Relaxed structures from a DFT study of these cases:
- bis(ethylcyclopentadienyl)ruthenium adsorbed on a full inhibitor layer of trichloro(propyl)silane (bound by Si(nPr)Cl3 → SiC3H7Cl2* + Cl*; 1.7 per nm²) on bare TiN(100)
- bis(ethylcyclopentadienyl)ruthenium adsorbed on a full inhibitor layer of trichloro(propyl)silane (bound by Si(nPr)Cl3 → SiC3H7Cl2* + Cl*; 1.7 per nm²), less one molecule per cell, on bare TiN(100)
- the reaction [Cl]* + Ru(EtCp)2 → EtCp* + [Cl]Ru(EtCp) (Ru(EtCp)2 = bis(ethylcyclopentadienyl)ruthenium) at a full inhibitor layer of trichloro(propyl)silane (bound by Si(nPr)Cl3 → SiC3H7Cl2* + Cl*; 1.7 per nm²), less one molecule per cell, on bare TiN(100)

They can include metastable forms and reference structures, such as a clean host or a free molecule. Learned potentials proposed many of the starting structures, and made any amorphous part.

A slab (C23Cl9H39N80RuSi3Ti80), relaxed in r2SCAN+rVV10 with the first 80 atoms held:
235
Lattice="13.3585 0 0 0 13.3585 0 0 0 30" pbc="T T F"
N 0 0 6
N 6.679 0 6
Ti 4.676 0.668 6
Ti 11.355 0.668 6
N 2.672 1.336 6
N 9.351 1.336 6
Ti 0.668 2.004 6
Ti 7.347 2.004 6
N 5.343 2.672 6
N 12.023 2.672 6
Ti 3.34 3.34 6
Ti 10.019 3.34 6
N 1.336 4.008 6
N 8.015 4.008 6
Ti 6.011 4.676 6
Ti 12.691 4.676 6
N 4.008 5.343 6
N 10.687 5.343 6
Ti 2.004 6.011 6
Ti 8.683 6.011 6
N 0 6.679 6
N 6.679 6.679 6
Ti 4.676 7.347 6
Ti 11.355 7.347 6
N 2.672 8.015 6
N 9.351 8.015 6
Ti 0.668 8.683 6
Ti 7.347 8.683 6
N 5.343 9.351 6
N 12.023 9.351 6
Ti 3.34 10.019 6
Ti 10.019 10.019 6
N 1.336 10.687 6
N 8.015 10.687 6
Ti 6.011 11.355 6
Ti 12.691 11.355 6
N 4.008 12.023 6
N 10.687 12.023 6
Ti 2.004 12.691 6
Ti 8.683 12.691 6
Ti 0 0 8.112
Ti 6.679 0 8.112
N 4.676 0.668 8.112
N 11.355 0.668 8.112
Ti 2.672 1.336 8.112
Ti 9.351 1.336 8.112
N 0.668 2.004 8.112
N 7.347 2.004 8.112
Ti 5.343 2.672 8.112
Ti 12.023 2.672 8.112
N 3.34 3.34 8.112
N 10.019 3.34 8.112
Ti 1.336 4.008 8.112
Ti 8.015 4.008 8.112
N 6.011 4.676 8.112
N 12.691 4.676 8.112
Ti 4.008 5.343 8.112
Ti 10.687 5.343 8.112
N 2.004 6.011 8.112
N 8.683 6.011 8.112
Ti 0 6.679 8.112
Ti 6.679 6.679 8.112
N 4.676 7.347 8.112
N 11.355 7.347 8.112
Ti 2.672 8.015 8.112
Ti 9.351 8.015 8.112
N 0.668 8.683 8.112
N 7.347 8.683 8.112
Ti 5.343 9.351 8.112
Ti 12.023 9.351 8.112
N 3.34 10.019 8.112
N 10.019 10.019 8.112
Ti 1.336 10.687 8.112
Ti 8.015 10.687 8.112
N 6.011 11.355 8.112
N 12.691 11.355 8.112
Ti 4.008 12.023 8.112
Ti 10.687 12.023 8.112
N 2.004 12.691 8.112
N 8.683 12.691 8.112
N 6.676 0 10.245
Ti 4.65 0.697 10.217
Ti 11.34 0.657 10.235
Ti 0.696 1.996 10.22
Ti 7.353 2.017 10.237
N 5.349 2.672 10.222
N 12.024 2.667 10.245
Ti 3.352 3.321 10.225
Ti 10.006 3.352 10.233
N 1.333 4.013 10.245
Ti 6 4.66 10.231
Ti 12.656 4.686 10.217
Ti 2.025 6.022 10.238
Ti 8.71 5.984 10.234
Ti 4.662 7.358 10.239
Ti 11.355 7.353 10.227
N 2.665 8.013 10.232
Ti 0.666 8.691 10.242
Ti 7.343 8.701 10.239
N 5.343 9.349 10.249
Ti 3.335 9.989 10.228
Ti 10.039 10.034 10.238
Ti 6.016 11.338 10.231
Ti 12.681 11.334 10.236
N 4.009 12.021 10.241
N 10.693 12.023 10.226
Ti 2.003 12.696 10.226
Ti 8.704 12.676 10.222
N 2.669 1.333 10.264
N 9.349 1.337 10.251
N 8.008 4.009 10.254
N 4.009 5.34 10.253
N 10.686 5.346 10.27
N 0.004 6.679 10.251
N 6.684 6.679 10.251
N 9.348 8.017 10.252
N 12.026 9.347 10.274
N 1.336 10.689 10.256
N 8.022 10.687 10.253
N 13.355 13.354 10.252
Ti 12.014 2.676 12.234
Ti 1.341 4.002 12.234
Ti 6.679 6.695 12.243
Ti 4.008 12.036 12.232
Ti 6.676 13.354 12.232
Ti 0.008 0.011 12.251
N 4.68 0.656 12.341
N 11.369 0.679 12.346
Ti 9.338 1.335 12.316
N 0.65 2.012 12.336
N 7.343 1.991 12.336
Ti 5.337 2.637 12.321
N 3.328 3.339 12.302
N 10.017 3.331 12.338
Ti 8.01 4.015 12.328
N 6.012 4.691 12.285
N 12.708 4.666 12.321
Ti 4.008 5.347 12.318
N 8.679 6.02 12.349
Ti -0.001 6.673 12.252
N 4.688 7.339 12.347
N 11.354 7.339 12.301
Ti 2.675 7.994 12.343
Ti 9.351 8.016 12.252
N 0.666 8.677 12.338
Ti 5.355 9.363 12.322
N 3.35 10.035 12.273
N 10.016 10.013 12.316
Ti 1.332 10.689 12.316
Ti 8.005 10.689 12.321
Ti 10.715 12.022 12.328
N 2.004 12.69 12.323
N 8.667 12.699 12.276
N 1.997 6 12.378
N 7.354 8.681 12.377
N 6.007 11.371 12.353
N 12.701 11.361 12.363
Ti 2.662 1.333 12.466
Ti 10.691 5.341 12.487
Ti 12.026 9.344 12.483
Cl 2.603 1.368 14.8
Cl 10.83 5.302 14.788
Si 2.949 8.741 14.844
Cl 11.918 9.22 14.805
Si 10.032 12.265 14.842
Cl 9.247 0.986 14.905
Si 5.509 3.268 14.858
Cl 7.561 4.074 14.91
Cl 4.237 5.09 14.918
Cl 5.017 9.469 14.921
Cl 1.841 10.627 14.934
Cl 8.193 11.074 14.933
H 12.393 0.44 14.995
H 0.692 6.958 15.014
H 8.465 6.725 15.092
H 6.067 0.43 15.22
H 13.262 12.431 15.72
C 12.792 0.034 15.937
C 8.076 7.296 15.924
H 1.427 5.714 16.036
C 0.774 6.591 16.046
C 5.888 0.297 16.296
H 0.211 0.72 16.272
H 13.131 6.281 16.344
H 6.072 6.368 16.311
H 4.835 0.03 16.41
H 9.756 8.701 16.37
C 6.829 7.083 16.59
C 2.746 8.123 16.607
C 8.777 8.323 16.628
C 10.652 12.159 16.613
H 6.5 12.814 16.623
C 5.357 2.766 16.665
H 3.441 7.281 16.715
H 11.096 11.161 16.712
H 4.298 2.548 16.841
H 7.282 1.817 16.924
H 0.648 8.55 16.916
C 1.318 7.686 16.955
C 11.679 13.242 16.969
H 11.169 0.842 17.094
C 6.226 1.569 17.065
H 5.614 3.65 17.261
H 9.239 3.931 17.269
H 3.095 8.907 17.287
H 9.794 12.198 17.292
C 6.76 7.989 17.692
C 7.964 8.765 17.72
H 11.189 5.689 17.786
H 12.123 13 17.94
Ru 8.457 6.645 17.964
H 1.305 7.332 17.991
H 6.097 1.383 18.137
C 9.256 4.622 18.099
H 8.01 10.834 18.165
C 10.296 5.56 18.376
H 5.94 8.067 18.389
H 11.261 8.461 18.402
C 8.283 9.889 18.655
H 9.367 9.93 18.802
H 12.501 7.328 18.927
C 8.24 4.786 19.088
H 7.32 4.225 19.156
C 11.758 8.045 19.281
C 9.932 6.316 19.538
H 12.292 8.847 19.793
H 6.492 9.891 19.882
C 8.656 5.83 19.972
C 7.574 9.803 20
C 10.752 7.374 20.208
H 7.778 8.845 20.482
H 10.08 8.123 20.639
H 7.899 10.603 20.666
H 8.105 6.193 20.828
H 11.287 6.926 21.055

A slab (C23Cl9H39N80RuSi3Ti80), relaxed in r2SCAN+rVV10 with the first 80 atoms held:
235
Lattice="13.3585 0 0 0 13.3585 0 0 0 30" pbc="T T F"
N 0 0 6
N 6.679 0 6
Ti 4.676 0.668 6
Ti 11.355 0.668 6
N 2.672 1.336 6
N 9.351 1.336 6
Ti 0.668 2.004 6
Ti 7.347 2.004 6
N 5.343 2.672 6
N 12.023 2.672 6
Ti 3.34 3.34 6
Ti 10.019 3.34 6
N 1.336 4.008 6
N 8.015 4.008 6
Ti 6.011 4.676 6
Ti 12.691 4.676 6
N 4.008 5.343 6
N 10.687 5.343 6
Ti 2.004 6.011 6
Ti 8.683 6.011 6
N 0 6.679 6
N 6.679 6.679 6
Ti 4.676 7.347 6
Ti 11.355 7.347 6
N 2.672 8.015 6
N 9.351 8.015 6
Ti 0.668 8.683 6
Ti 7.347 8.683 6
N 5.343 9.351 6
N 12.023 9.351 6
Ti 3.34 10.019 6
Ti 10.019 10.019 6
N 1.336 10.687 6
N 8.015 10.687 6
Ti 6.011 11.355 6
Ti 12.691 11.355 6
N 4.008 12.023 6
N 10.687 12.023 6
Ti 2.004 12.691 6
Ti 8.683 12.691 6
Ti 0 0 8.112
Ti 6.679 0 8.112
N 4.676 0.668 8.112
N 11.355 0.668 8.112
Ti 2.672 1.336 8.112
Ti 9.351 1.336 8.112
N 0.668 2.004 8.112
N 7.347 2.004 8.112
Ti 5.343 2.672 8.112
Ti 12.023 2.672 8.112
N 3.34 3.34 8.112
N 10.019 3.34 8.112
Ti 1.336 4.008 8.112
Ti 8.015 4.008 8.112
N 6.011 4.676 8.112
N 12.691 4.676 8.112
Ti 4.008 5.343 8.112
Ti 10.687 5.343 8.112
N 2.004 6.011 8.112
N 8.683 6.011 8.112
Ti 0 6.679 8.112
Ti 6.679 6.679 8.112
N 4.676 7.347 8.112
N 11.355 7.347 8.112
Ti 2.672 8.015 8.112
Ti 9.351 8.015 8.112
N 0.668 8.683 8.112
N 7.347 8.683 8.112
Ti 5.343 9.351 8.112
Ti 12.023 9.351 8.112
N 3.34 10.019 8.112
N 10.019 10.019 8.112
Ti 1.336 10.687 8.112
Ti 8.015 10.687 8.112
N 6.011 11.355 8.112
N 12.691 11.355 8.112
Ti 4.008 12.023 8.112
Ti 10.687 12.023 8.112
N 2.004 12.691 8.112
N 8.683 12.691 8.112
N 6.676 0.001 10.247
Ti 4.65 0.698 10.218
Ti 11.339 0.657 10.233
Ti 0.696 1.998 10.217
Ti 7.352 2.017 10.24
N 5.349 2.672 10.223
N 12.023 2.668 10.244
Ti 3.352 3.32 10.227
Ti 10.006 3.352 10.233
N 1.333 4.014 10.245
Ti 5.999 4.659 10.233
Ti 12.655 4.686 10.217
Ti 2.024 6.022 10.238
Ti 8.709 5.984 10.235
Ti 4.662 7.357 10.239
Ti 11.354 7.353 10.227
N 2.666 8.013 10.233
Ti 0.667 8.69 10.24
Ti 7.344 8.701 10.239
N 5.344 9.349 10.249
Ti 3.335 9.989 10.228
Ti 10.039 10.034 10.237
Ti 6.016 11.339 10.231
Ti 12.681 11.333 10.233
N 4.009 12.021 10.241
N 10.693 12.023 10.222
Ti 2.005 12.696 10.222
Ti 8.705 12.677 10.224
N 13.355 13.354 10.249
N 2.669 1.333 10.265
N 9.349 1.338 10.253
N 8.008 4.008 10.256
N 4.009 5.34 10.254
N 10.686 5.346 10.27
N 0.004 6.679 10.251
N 6.684 6.679 10.252
N 9.348 8.017 10.252
N 12.026 9.346 10.273
N 1.336 10.688 10.255
N 8.022 10.687 10.254
Ti 0.01 0.012 12.244
Ti 12.013 2.677 12.233
Ti 1.341 4.002 12.234
Ti 6.679 6.696 12.245
Ti 4.008 12.036 12.232
Ti 6.676 13.355 12.235
N 4.676 0.656 12.347
N 11.372 0.679 12.344
Ti 9.341 1.334 12.318
N 0.648 2.012 12.327
N 7.344 1.989 12.342
Ti 5.333 2.637 12.324
N 3.325 3.337 12.309
N 10.018 3.331 12.34
Ti 8.01 4.013 12.33
N 6.012 4.691 12.287
N 12.707 4.667 12.322
Ti 4.008 5.349 12.32
Ti 13.357 6.672 12.252
N 4.687 7.34 12.348
N 11.354 7.339 12.299
Ti 2.674 7.996 12.346
Ti 9.351 8.017 12.252
N 0.666 8.677 12.336
Ti 5.356 9.363 12.322
N 3.35 10.036 12.271
N 10.017 10.012 12.317
Ti 1.331 10.69 12.315
Ti 8.004 10.69 12.32
Ti 10.72 12.02 12.323
N 2.003 12.689 12.314
N 8.668 12.701 12.279
N 1.997 6.001 12.38
N 8.678 6.02 12.35
N 7.354 8.683 12.378
N 6.008 11.371 12.352
N 12.703 11.36 12.362
Ti 2.658 1.331 12.47
Ti 10.69 5.342 12.491
Ti 12.028 9.343 12.481
Cl 2.51 1.325 14.803
Cl 10.829 5.317 14.791
Si 2.944 8.761 14.846
Cl 11.949 9.206 14.801
Si 10.054 12.239 14.822
Cl 9.322 0.969 14.935
Si 5.504 3.27 14.857
Cl 7.556 4.061 14.928
Cl 4.241 5.096 14.921
Cl 5.013 9.49 14.916
Cl 1.831 10.649 14.929
Cl 8.192 11.097 14.946
H 8.417 6.676 15.077
H 0.74 6.914 15.058
H 6.077 0.418 15.177
H 12.784 12.18 15.528
C 8.059 7.281 15.899
C 0.792 6.599 16.108
C 5.855 0.273 16.244
H 1.434 5.716 16.157
H 4.794 0.021 16.315
H 12.274 0.33 16.275
H 9.784 8.654 16.264
H 13.138 6.314 16.396
H 6.04 6.42 16.352
C 12.295 12.602 16.415
C 10.86 12.061 16.5
C 6.821 7.122 16.595
C 2.753 8.161 16.616
C 8.801 8.311 16.553
H 6.441 12.777 16.582
C 5.324 2.737 16.651
H 3.45 7.321 16.732
H 10.88 10.992 16.738
H 4.262 2.517 16.803
H 7.242 1.776 16.926
H 0.652 8.588 16.907
C 6.182 1.529 17.043
C 1.327 7.73 16.978
H 5.572 3.607 17.27
H 3.105 8.955 17.284
H 10.287 12.565 17.285
H 9.225 3.937 17.351
C 8.021 8.812 17.645
C 13.127 12.253 17.641
H 0.782 12.649 17.554
C 6.797 8.067 17.665
H 11.19 5.698 17.804
H 13.195 11.168 17.755
Ru 8.466 6.691 17.956
H 1.314 7.415 18.026
H 8.187 10.894 18.002
H 6.033 1.324 18.108
C 9.246 4.66 18.153
H 11.311 8.464 18.321
C 10.295 5.598 18.398
H 5.99 8.195 18.37
C 8.392 9.956 18.536
H 12.677 12.66 18.55
H 9.473 9.939 18.704
H 12.53 7.344 18.912
C 8.234 4.865 19.138
H 7.314 4.309 19.231
C 11.793 8.084 19.224
C 9.941 6.394 19.536
H 12.33 8.904 19.705
H 6.583 10.113 19.728
C 7.656 9.967 19.869
C 8.66 5.933 19.987
C 10.77 7.467 20.17
H 7.796 9.021 20.395
H 8.016 10.775 20.508
H 10.105 8.241 20.565
H 8.117 6.325 20.835
H 11.291 7.046 21.039

A slab (C23Cl9H39N80RuSi3Ti80), relaxed in r2SCAN+rVV10 with the first 80 atoms held:
235
Lattice="13.3585 0 0 0 13.3585 0 0 0 30" pbc="T T F"
N 0 0 6
N 6.679 0 6
Ti 4.676 0.668 6
Ti 11.355 0.668 6
N 2.672 1.336 6
N 9.351 1.336 6
Ti 0.668 2.004 6
Ti 7.347 2.004 6
N 5.343 2.672 6
N 12.023 2.672 6
Ti 3.34 3.34 6
Ti 10.019 3.34 6
N 1.336 4.008 6
N 8.015 4.008 6
Ti 6.011 4.676 6
Ti 12.691 4.676 6
N 4.008 5.343 6
N 10.687 5.343 6
Ti 2.004 6.011 6
Ti 8.683 6.011 6
N 0 6.679 6
N 6.679 6.679 6
Ti 4.676 7.347 6
Ti 11.355 7.347 6
N 2.672 8.015 6
N 9.351 8.015 6
Ti 0.668 8.683 6
Ti 7.347 8.683 6
N 5.343 9.351 6
N 12.023 9.351 6
Ti 3.34 10.019 6
Ti 10.019 10.019 6
N 1.336 10.687 6
N 8.015 10.687 6
Ti 6.011 11.355 6
Ti 12.691 11.355 6
N 4.008 12.023 6
N 10.687 12.023 6
Ti 2.004 12.691 6
Ti 8.683 12.691 6
Ti 0 0 8.112
Ti 6.679 0 8.112
N 4.676 0.668 8.112
N 11.355 0.668 8.112
Ti 2.672 1.336 8.112
Ti 9.351 1.336 8.112
N 0.668 2.004 8.112
N 7.347 2.004 8.112
Ti 5.343 2.672 8.112
Ti 12.023 2.672 8.112
N 3.34 3.34 8.112
N 10.019 3.34 8.112
Ti 1.336 4.008 8.112
Ti 8.015 4.008 8.112
N 6.011 4.676 8.112
N 12.691 4.676 8.112
Ti 4.008 5.343 8.112
Ti 10.687 5.343 8.112
N 2.004 6.011 8.112
N 8.683 6.011 8.112
Ti 0 6.679 8.112
Ti 6.679 6.679 8.112
N 4.676 7.347 8.112
N 11.355 7.347 8.112
Ti 2.672 8.015 8.112
Ti 9.351 8.015 8.112
N 0.668 8.683 8.112
N 7.347 8.683 8.112
Ti 5.343 9.351 8.112
Ti 12.023 9.351 8.112
N 3.34 10.019 8.112
N 10.019 10.019 8.112
Ti 1.336 10.687 8.112
Ti 8.015 10.687 8.112
N 6.011 11.355 8.112
N 12.691 11.355 8.112
Ti 4.008 12.023 8.112
Ti 10.687 12.023 8.112
N 2.004 12.691 8.112
N 8.683 12.691 8.112
N 6.675 0 10.243
Ti 4.649 0.698 10.216
Ti 11.342 0.656 10.232
N 9.35 1.338 10.246
Ti 0.695 1.998 10.216
Ti 7.35 2.015 10.233
N 5.348 2.673 10.218
N 12.024 2.668 10.243
Ti 3.353 3.323 10.225
Ti 10.005 3.351 10.227
N 1.334 4.014 10.244
Ti 6.002 4.661 10.235
Ti 12.659 4.687 10.216
Ti 2.027 6.022 10.239
Ti 8.708 5.993 10.246
Ti 4.666 7.357 10.242
Ti 11.346 7.358 10.24
N 2.667 8.012 10.233
Ti 0.666 8.689 10.242
Ti 7.353 8.695 10.24
N 5.346 9.348 10.249
Ti 3.332 9.988 10.225
Ti 10.036 10.026 10.248
Ti 6.013 11.339 10.228
Ti 12.68 11.332 10.236
N 4.008 12.021 10.24
N 10.693 12.021 10.229
Ti 2.004 12.696 10.223
Ti 8.707 12.68 10.217
N 13.355 13.353 10.25
N 2.668 1.334 10.263
N 8.009 4.01 10.257
N 4.012 5.341 10.259
N 10.686 5.347 10.271
N 0.002 6.68 10.252
N 6.685 6.678 10.253
N 9.349 8.017 10.254
N 12.025 9.346 10.278
N 1.336 10.688 10.256
N 8.022 10.688 10.251
Ti 0.005 0.011 12.246
Ti 6.675 0 12.229
Ti 12.018 2.675 12.231
Ti 1.343 4.004 12.234
Ti 4.01 12.037 12.231
N 4.674 0.655 12.343
N 11.371 0.679 12.34
Ti 9.346 1.336 12.308
N 0.646 2.012 12.322
N 7.342 1.985 12.329
Ti 5.328 2.634 12.317
N 3.328 3.341 12.305
N 10.015 3.323 12.323
Ti 8.004 4.002 12.328
N 6.018 4.685 12.297
N 12.712 4.665 12.315
Ti 4.016 5.347 12.327
Ti 6.685 6.692 12.255
Ti 13.356 6.671 12.255
N 4.689 7.339 12.349
N 11.359 7.337 12.322
Ti 2.675 7.992 12.346
Ti 9.352 8.023 12.295
N 0.671 8.677 12.333
Ti 5.35 9.363 12.318
N 3.352 10.034 12.271
N 10.015 10.02 12.335
Ti 1.339 10.693 12.315
Ti 7.993 10.707 12.304
N 6.003 11.372 12.348
Ti 10.712 12.018 12.335
N 2.003 12.691 12.32
N 8.669 12.706 12.271
N 2.001 6 12.382
N 8.677 6.009 12.354
N 7.345 8.692 12.356
N 12.702 11.363 12.361
Ti 2.656 1.332 12.457
Ti 10.689 5.324 12.46
Ti 12.038 9.349 12.492
H 9.697 7.42 14.401
H 8.79 8.984 14.639
H 6.99 7.352 14.679
Cl 2.507 1.411 14.785
Cl 10.852 5.142 14.784
Cl 12.047 9.275 14.811
Cl 9.356 1.057 14.909
Si 5.466 3.187 14.862
Si 2.939 8.734 14.853
Cl 5.019 9.442 14.932
Cl 1.884 10.651 14.934
Cl 8.069 11.314 14.938
Si 10.027 12.318 14.854
Cl 7.566 3.839 14.961
Cl 4.352 5.101 14.96
H 0.736 6.862 14.974
C 9.025 8.005 15.049
H 5.497 0.17 15.142
H 12.427 0.401 15.107
H 8.055 6.138 15.388
C 7.8 7.192 15.422
H 13.225 12.339 15.807
H 9.653 8.183 15.924
H 1.513 5.658 16.008
C 0.817 6.502 16.008
C 12.788 13.312 16.045
C 5.434 0.061 16.233
H 13.189 6.14 16.296
H 0.225 0.601 16.414
H 5.972 12.512 16.508
H 4.377 13.282 16.468
C 5.261 2.585 16.634
C 2.719 8.106 16.61
C 10.596 12.138 16.638
H 7.066 1.392 16.694
H 3.44 7.288 16.733
H 11.005 11.124 16.714
H 4.188 2.465 16.811
C 7.254 7.489 16.779
C 6.007 1.28 16.946
C 1.296 7.623 16.924
H 0.599 8.463 16.857
C 11.65 13.174 17.049
H 7.741 9.646 17.147
H 11.168 0.788 17.188
H 9.715 4.242 17.225
H 10.891 6.653 17.201
H 5.609 3.388 17.292
H 6.382 5.511 17.337
H 3.03 8.898 17.3
H 9.722 12.184 17.296
C 7.299 8.727 17.501
C 6.575 6.538 17.608
H 5.971 1.112 18.027
H 1.264 7.276 17.961
H 12.061 12.893 18.024
C 10.467 6.688 18.195
C 9.762 4.189 18.316
H 8.575 2.381 18.387
H 10.702 3.672 18.551
H 7.647 3.869 18.63
Ru 8.388 7.204 18.611
C 8.594 3.37 18.848
C 6.214 7.178 18.832
C 6.661 8.534 18.763
H 10.821 8.804 18.842
C 9.844 5.582 18.858
C 10.428 7.822 19.062
H 6.538 9.281 19.533
H 5.695 6.722 19.662
H 8.656 3.231 19.929
C 9.42 6.048 20.146
C 9.78 7.425 20.272
H 8.914 5.46 20.896
H 9.594 8.054 21.13

A slab (C23Cl9H39N80RuSi3Ti80), relaxed in r2SCAN+rVV10 with the first 80 atoms held:
235
Lattice="13.3585 0 0 0 13.3585 0 0 0 30" pbc="T T F"
N 0 0 6
N 6.679 0 6
Ti 4.676 0.668 6
Ti 11.355 0.668 6
N 2.672 1.336 6
N 9.351 1.336 6
Ti 0.668 2.004 6
Ti 7.347 2.004 6
N 5.343 2.672 6
N 12.023 2.672 6
Ti 3.34 3.34 6
Ti 10.019 3.34 6
N 1.336 4.008 6
N 8.015 4.008 6
Ti 6.011 4.676 6
Ti 12.691 4.676 6
N 4.008 5.343 6
N 10.687 5.343 6
Ti 2.004 6.011 6
Ti 8.683 6.011 6
N 0 6.679 6
N 6.679 6.679 6
Ti 4.676 7.347 6
Ti 11.355 7.347 6
N 2.672 8.015 6
N 9.351 8.015 6
Ti 0.668 8.683 6
Ti 7.347 8.683 6
N 5.343 9.351 6
N 12.023 9.351 6
Ti 3.34 10.019 6
Ti 10.019 10.019 6
N 1.336 10.687 6
N 8.015 10.687 6
Ti 6.011 11.355 6
Ti 12.691 11.355 6
N 4.008 12.023 6
N 10.687 12.023 6
Ti 2.004 12.691 6
Ti 8.683 12.691 6
Ti 0 0 8.112
Ti 6.679 0 8.112
N 4.676 0.668 8.112
N 11.355 0.668 8.112
Ti 2.672 1.336 8.112
Ti 9.351 1.336 8.112
N 0.668 2.004 8.112
N 7.347 2.004 8.112
Ti 5.343 2.672 8.112
Ti 12.023 2.672 8.112
N 3.34 3.34 8.112
N 10.019 3.34 8.112
Ti 1.336 4.008 8.112
Ti 8.015 4.008 8.112
N 6.011 4.676 8.112
N 12.691 4.676 8.112
Ti 4.008 5.343 8.112
Ti 10.687 5.343 8.112
N 2.004 6.011 8.112
N 8.683 6.011 8.112
Ti 0 6.679 8.112
Ti 6.679 6.679 8.112
N 4.676 7.347 8.112
N 11.355 7.347 8.112
Ti 2.672 8.015 8.112
Ti 9.351 8.015 8.112
N 0.668 8.683 8.112
N 7.347 8.683 8.112
Ti 5.343 9.351 8.112
Ti 12.023 9.351 8.112
N 3.34 10.019 8.112
N 10.019 10.019 8.112
Ti 1.336 10.687 8.112
Ti 8.015 10.687 8.112
N 6.011 11.355 8.112
N 12.691 11.355 8.112
Ti 4.008 12.023 8.112
Ti 10.687 12.023 8.112
N 2.004 12.691 8.112
N 8.683 12.691 8.112
N 6.678 -0.001 10.244
Ti 4.655 0.695 10.214
Ti 11.35 0.687 10.239
Ti 0.67 2.008 10.22
Ti 7.351 2.019 10.234
N 5.345 2.671 10.219
Ti 3.345 3.318 10.23
Ti 10.025 3.328 10.248
N 1.335 4.015 10.248
Ti 5.995 4.656 10.23
Ti 12.664 4.653 10.231
Ti 2.022 6.025 10.246
Ti 8.689 5.985 10.234
N 6.68 6.678 10.245
Ti 4.663 7.355 10.239
Ti 11.366 7.371 10.225
N 2.668 8.012 10.238
N 9.35 8.013 10.246
Ti 0.673 8.694 10.238
Ti 7.346 8.701 10.233
N 5.343 9.348 10.243
Ti 3.333 9.988 10.228
Ti 10.035 10.028 10.229
N 8.022 10.688 10.248
Ti 6.016 11.338 10.228
Ti 12.678 11.331 10.233
N 4.008 12.021 10.239
N 10.695 12.03 10.229
Ti 2.006 12.702 10.224
Ti 8.708 12.677 10.222
N 2.664 1.335 10.264
N 9.348 1.333 10.254
N 12.022 2.671 10.272
N 8.014 4.005 10.255
N 4.006 5.34 10.257
N 10.686 5.347 10.253
N 0.002 6.674 10.255
N 12.028 9.351 10.268
N 1.337 10.692 10.254
N 13.354 13.353 10.252
Ti 0.006 0.012 12.247
Ti 1.336 4.007 12.244
Ti 6.691 6.692 12.239
Ti 9.356 8.018 12.244
Ti 4.009 12.036 12.229
Ti 6.68 13.351 12.23
N 4.674 0.655 12.339
N 11.361 0.667 12.332
Ti 9.342 1.334 12.32
N 0.666 2.004 12.286
N 7.338 1.985 12.325
Ti 5.323 2.634 12.315
N 3.325 3.34 12.314
Ti 7.993 4.004 12.32
N 6.017 4.685 12.291
N 12.693 4.692 12.342
Ti 4.016 5.349 12.322
Ti 10.676 5.352 12.283
N 8.676 6.017 12.35
Ti 13.356 6.684 12.251
N 4.69 7.339 12.344
N 11.353 7.342 12.328
N 0.67 8.68 12.337
Ti 5.357 9.361 12.309
N 3.352 10.032 12.273
N 10.02 10.013 12.304
Ti 1.337 10.691 12.313
Ti 8.005 10.684 12.313
N 6.009 11.369 12.348
N 12.704 11.368 12.349
Ti 10.712 12.014 12.328
N 2.005 12.689 12.32
N 8.667 12.687 12.273
N 10.01 3.34 12.363
N 1.997 6.001 12.394
Ti 2.676 7.989 12.353
N 7.356 8.679 12.365
Ti 2.66 1.328 12.473
Ti 12.021 2.674 12.49
Ti 12.028 9.347 12.475
H 9.976 5.023 14.558
Cl 2.519 1.352 14.789
Cl 12.182 2.661 14.793
H 7.595 6.408 14.84
Cl 11.96 9.365 14.785
Cl 9.102 0.846 14.895
Si 5.48 3.223 14.853
Cl 4.399 5.15 14.948
Si 2.995 8.75 14.879
Cl 5.072 9.501 14.887
Cl 1.886 10.634 14.929
Cl 8.229 10.912 14.926
Si 10.029 12.195 14.867
Cl 7.583 3.863 14.954
H 5.911 0.361 15.106
H 7.972 8.108 15.122
C 10.295 5.822 15.225
H 12.835 12.823 15.283
H 12.459 5.344 15.511
C 7.991 7.11 15.58
H 1.561 6.032 15.669
C 11.607 5.946 15.786
C 9.418 6.759 15.885
C 5.728 0.179 16.174
H 4.672 13.279 16.27
C 12.946 12.787 16.374
H 6.073 7.424 16.533
H 6.33 12.675 16.464
H 0.366 0.144 16.637
C 5.26 2.651 16.633
H 13.289 11.781 16.623
H 0.773 8.181 16.72
C 2.932 8.28 16.704
C 10.517 12.113 16.684
H 11.318 0.76 16.824
H 4.19 2.461 16.766
C 1.541 6.159 16.757
C 11.546 6.948 16.799
C 7.082 7.113 16.803
H 7.146 1.629 16.9
H 9.605 2.502 16.933
C 10.211 7.44 16.86
H 3.773 7.607 16.903
H 10.829 11.082 16.884
C 6.08 1.409 17.003
H 0.635 5.686 17.135
C 1.618 7.63 17.147
C 11.627 13.098 17.065
H 2.396 5.609 17.157
H 7.043 6.112 17.237
H 5.518 3.496 17.283
Ru 10.24 5.31 17.341
H 3.129 9.202 17.261
H 9.608 12.3 17.267
H 12.363 7.289 17.411
H 9.859 8.226 17.511
H 7.455 7.798 17.567
C 9.757 3.218 17.727
H 5.918 1.184 18.063
H 11.962 3.094 18.079
H 7.703 4.03 18.09
H 1.524 7.719 18.234
H 11.769 13.07 18.151
C 11.009 3.534 18.334
C 8.757 4.041 18.327
C 10.778 4.557 19.305
C 9.382 4.883 19.303
H 7.835 6.277 19.719
H 11.526 5.02 19.932
C 8.691 5.829 20.23
H 9.37 6.649 20.482
H 7.526 4.324 21.275
C 8.223 5.131 21.509
H 9.068 4.694 22.044
H 7.721 5.831 22.178
